Relaxed structures: Y7Ir2Te2

Biaxial strain was applied to Y7Ir2Te2 in the (010) plane. Positive strain is tensile. Indices refer to the conventional cell of the ordered crystal (Imm2). The atoms and the rest of the lattice relaxed, so that the only stress is the imposed one.

Y7Ir2Te2 (Imm2), +0.5% biaxial strain in the (010) plane, relaxed in r2SCAN (VASP):
{"group": "Imm2", "cell": {"a": 3.987, "b": 15.672, "c": 9.575}, "sites": [["Ir", "4d", 0, 0.2616, 0.0751], ["Te", "2a", 0, 0, 0.2409], ["Te", "2b", 0, 0.5, 0.3391], ["Y", "2b", 0, 0.5, 0.9996], ["Y", "4d", 0, 0.1446, 0.7313], ["Y", "4d", 0, 0.1864, 0.3753], ["Y", "4d", 0, 0.3692, 0.5865]]}

Y7Ir2Te2 (Imm2), +0.5% biaxial strain in the (010) plane, relaxed in PBEsol (GPAW):
{"group": "Imm2", "cell": {"a": 3.926, "b": 15.49, "c": 9.384}, "sites": [["Ir", "4d", 0, 0.238, 0.9274], ["Te", "2a", 0, 0, 0.6628], ["Te", "2b", 0, 0.5, 0.7605], ["Y", "2a", 0, 0, 0.9986], ["Y", "4d", 0, 0.1301, 0.4147], ["Y", "4d", 0, 0.3156, 0.6249], ["Y", "4d", 0, 0.3537, 0.264]]}

Y7Ir2Te2 (Imm2), +1% biaxial strain in the (010) plane, relaxed in r2SCAN (VASP):
{"group": "Imm2", "cell": {"a": 4.006, "b": 15.601, "c": 9.622}, "sites": [["Ir", "4d", 0, 0.2624, 0.925], ["Te", "2a", 0, 0, 0.7587], ["Te", "2b", 0, 0.5, 0.6601], ["Y", "2b", 0, 0.5, 0.0003], ["Y", "4d", 0, 0.144, 0.2696], ["Y", "4d", 0, 0.1869, 0.6249], ["Y", "4d", 0, 0.3688, 0.413]]}

Y7Ir2Te2 (Imm2), +1% biaxial strain in the (010) plane, relaxed in PBEsol (GPAW):
{"group": "Imm2", "cell": {"a": 3.945, "b": 15.42, "c": 9.431}, "sites": [["Ir", "4d", 0, 0.2372, 0.9275], ["Te", "2a", 0, 0, 0.6621], ["Te", "2b", 0, 0.5, 0.76], ["Y", "2a", 0, 0, 0.9985], ["Y", "4d", 0, 0.1304, 0.4142], ["Y", "4d", 0, 0.3151, 0.625], ["Y", "4d", 0, 0.3542, 0.265]]}

Y7Ir2Te2 (Imm2), +1.5% biaxial strain in the (010) plane, relaxed in r2SCAN (VASP):
{"group": "Imm2", "cell": {"a": 4.026, "b": 15.529, "c": 9.67}, "sites": [["Ir", "4d", 0, 0.2367, 0.9252], ["Te", "2a", 0, 0, 0.6592], ["Te", "2b", 0, 0.5, 0.7583], ["Y", "2a", 0, 0, 0.0003], ["Y", "4d", 0, 0.1316, 0.4125], ["Y", "4d", 0, 0.3126, 0.6251], ["Y", "4d", 0, 0.3566, 0.2705]]}

Y7Ir2Te2 (Imm2), +1.5% biaxial strain in the (010) plane, relaxed in PBEsol (GPAW):
{"group": "Imm2", "cell": {"a": 3.965, "b": 15.348, "c": 9.477}, "sites": [["Ir", "4d", 0, 0.2636, 0.9277], ["Te", "2a", 0, 0, 0.7595], ["Te", "2b", 0, 0.5, 0.6614], ["Y", "2b", 0, 0.5, 0.9984], ["Y", "4d", 0, 0.1452, 0.266], ["Y", "4d", 0, 0.1854, 0.625], ["Y", "4d", 0, 0.3693, 0.4137]]}

Y7Ir2Te2 (Imm2), +1.5% biaxial strain in the (010) plane, other dimensions held, relaxed in r2SCAN (VASP):
{"group": "Imm2", "cell": {"a": 4.026, "b": 15.74, "c": 9.67}, "sites": [["Ir", "4d", 0, 0.2618, 0.9236], ["Te", "2a", 0, 0, 0.7584], ["Te", "2b", 0, 0.5, 0.6606], ["Y", "2b", 0, 0.5, 0.001], ["Y", "4d", 0, 0.1443, 0.2707], ["Y", "4d", 0, 0.1873, 0.6246], ["Y", "4d", 0, 0.3684, 0.4131]]}

Y7Ir2Te2 (Imm2), +1.5% biaxial strain in the (010) plane, other dimensions held, relaxed in PBEsol (GPAW):
{"group": "Imm2", "cell": {"a": 3.965, "b": 15.56, "c": 9.477}, "sites": [["Ir", "4d", 0, 0.2379, 0.9264], ["Te", "2a", 0, 0, 0.6627], ["Te", "2b", 0, 0.5, 0.7595], ["Y", "2a", 0, 0, 0.9989], ["Y", "4d", 0, 0.1306, 0.4144], ["Y", "4d", 0, 0.3147, 0.6245], ["Y", "4d", 0, 0.3539, 0.2662]]}
